Relaxed structures: FrLiMgTe2

One point defect at a time was put into FrLiMgTe2: Li vacancy; Mg-on-Li antisite; Mg vacancy. The perfect cell has 25 atoms. Its lattice was held, and the atoms relaxed.

FrLiMgTe2 (I-4m2), relaxed in r2SCAN:
{"group": "I-4m2", "cell": {"a": 4.675, "c": 15.973}, "sites": [["Fr", "2a", 0, 0, 0], ["Li", "2d", 0, 0.5, 0.75], ["Mg", "2c", 0, 0.5, 0.25], ["Te", "4e", 0, 0, 0.349]]}

FrLiMgTe2 (I-4m2), relaxed in PBEsol:
{"group": "I-4m2", "cell": {"a": 4.618, "c": 15.59}, "sites": [["Fr", "2a", 0, 0, 0], ["Li", "2d", 0, 0.5, 0.75], ["Mg", "2c", 0, 0.5, 0.25], ["Te", "4e", 0, 0, 0.3526]]}

A neutral Li vacancy in FrLiMgTe2 (I-4m2), 25-atom cell, spin-polarized, relaxed in r2SCAN:
{"group": "I-4", "cell": {"a": 10.455, "c": 15.973}, "sites": [["Fr", "2c", 0, 0.5, 0.25], ["Fr", "8g", 0.0987, 0.8007, 0.7493], ["Li", "8g", 0.098, 0.3012, 0.0014], ["Mg", "2a", 0, 0, 0], ["Mg", "8g", 0.0973, 0.2933, 0.5003], ["Te", "4f", 0, 0.5, 0.5977], ["Te", "8g", 0.1018, 0.7967, 0.3985], ["Te", "8g", 0.1022, 0.7998, 0.0982]]}

A neutral Li vacancy in FrLiMgTe2 (I-4m2), 25-atom cell, spin-polarized, relaxed in PBEsol:
{"group": "I-4", "cell": {"a": 10.326, "c": 15.59}, "sites": [["Fr", "2a", 0, 0, 0], ["Fr", "8g", 0.0985, 0.3009, 0.4993], ["Li", "8g", 0.098, 0.8014, 0.7521], ["Mg", "2d", 0, 0.5, 0.75], ["Mg", "8g", 0.0967, 0.7913, 0.2504], ["Te", "4e", 0, 0, 0.3507], ["Te", "8g", 0.1023, 0.2956, 0.1439], ["Te", "8g", 0.1032, 0.2998, 0.8514]]}

A neutral Mg-on-Li antisite in FrLiMgTe2 (I-4m2), 25-atom cell, relaxed in r2SCAN:
{"group": "I-4", "cell": {"a": 10.455, "c": 15.973}, "sites": [["Fr", "2c", 0, 0.5, 0.25], ["Fr", "8g", 0.1002, 0.7985, 0.7507], ["Li", "8g", 0.1008, 0.2976, 0.9956], ["Mg", "2a", 0, 0, 0], ["Mg", "2b", 0, 0, 0.5], ["Mg", "8g", 0.102, 0.3082, 0.4994], ["Te", "4f", 0, 0.5, 0.6015], ["Te", "8g", 0.0959, 0.7992, 0.1006], ["Te", "8g", 0.1002, 0.8011, 0.4023]]}

A neutral Mg-on-Li antisite in FrLiMgTe2 (I-4m2), 25-atom cell, relaxed in PBEsol:
{"group": "I-4", "cell": {"a": 10.326, "c": 15.59}, "sites": [["Fr", "2a", 0, 0, 0], ["Fr", "8g", 0.1001, 0.2987, 0.5005], ["Li", "8g", 0.1007, 0.7975, 0.7454], ["Mg", "2c", 0, 0.5, 0.25], ["Mg", "2d", 0, 0.5, 0.75], ["Mg", "8g", 0.102, 0.8085, 0.2493], ["Te", "4e", 0, 0, 0.3554], ["Te", "8g", 0.0955, 0.2993, 0.8544], ["Te", "8g", 0.101, 0.2999, 0.1488]]}

A neutral Mg vacancy in FrLiMgTe2 (I-4m2), 25-atom cell, spin-polarized, relaxed in r2SCAN:
{"group": "I-4", "cell": {"a": 10.455, "c": 15.973}, "sites": [["Fr", "2a", 0, 0, 0], ["Fr", "8g", 0.0983, 0.3027, 0.5048], ["Li", "2c", 0, 0.5, 0.25], ["Li", "8g", 0.0999, 0.8004, 0.75], ["Mg", "8g", 0.1, 0.8002, 0.2505], ["Te", "4e", 0, 0, 0.3503], ["Te", "8g", 0.0985, 0.3004, 0.15], ["Te", "8g", 0.0995, 0.3018, 0.8434]]}

A neutral Mg vacancy in FrLiMgTe2 (I-4m2), 25-atom cell, spin-polarized, relaxed in PBEsol:
{"group": "I-4", "cell": {"a": 10.326, "c": 15.59}, "sites": [["Fr", "2a", 0, 0, 0], ["Fr", "8g", 0.0992, 0.3023, 0.5042], ["Li", "2c", 0, 0.5, 0.25], ["Li", "8g", 0.1, 0.8002, 0.7503], ["Mg", "8g", 0.1014, 0.8009, 0.2492], ["Te", "4e", 0, 0, 0.353], ["Te", "8g", 0.0976, 0.306, 0.8455], ["Te", "8g", 0.0988, 0.3007, 0.1466]]}
